Relaxed crystal structures

CsNaCl2 (R-3m), relaxed in r2SCAN+rVV10:
{"group": "R-3m", "cell": {"a": 4.284, "c": 22.698}, "sites": [["Cl", "6c", 0, 0, 0.2682], ["Na", "3a", 0, 0, 0], ["Cs", "3b", 0, 0, 0.5]]}

Cs2ClF (R-3m), relaxed in r2SCAN+rVV10:
{"group": "R-3m", "cell": {"a": 4.473, "c": 22.738}, "sites": [["Cs", "6c", 0, 0, 0.2638], ["F", "3a", 0, 0, 0], ["Cl", "3b", 0, 0, 0.5]]}

Rb2BrF (R-3m), relaxed in r2SCAN+rVV10:
{"group": "R-3m", "cell": {"a": 4.336, "c": 21.812}, "sites": [["Rb", "6c", 0, 0, 0.2677], ["F", "3a", 0, 0, 0], ["Br", "3b", 0, 0, 0.5]]}
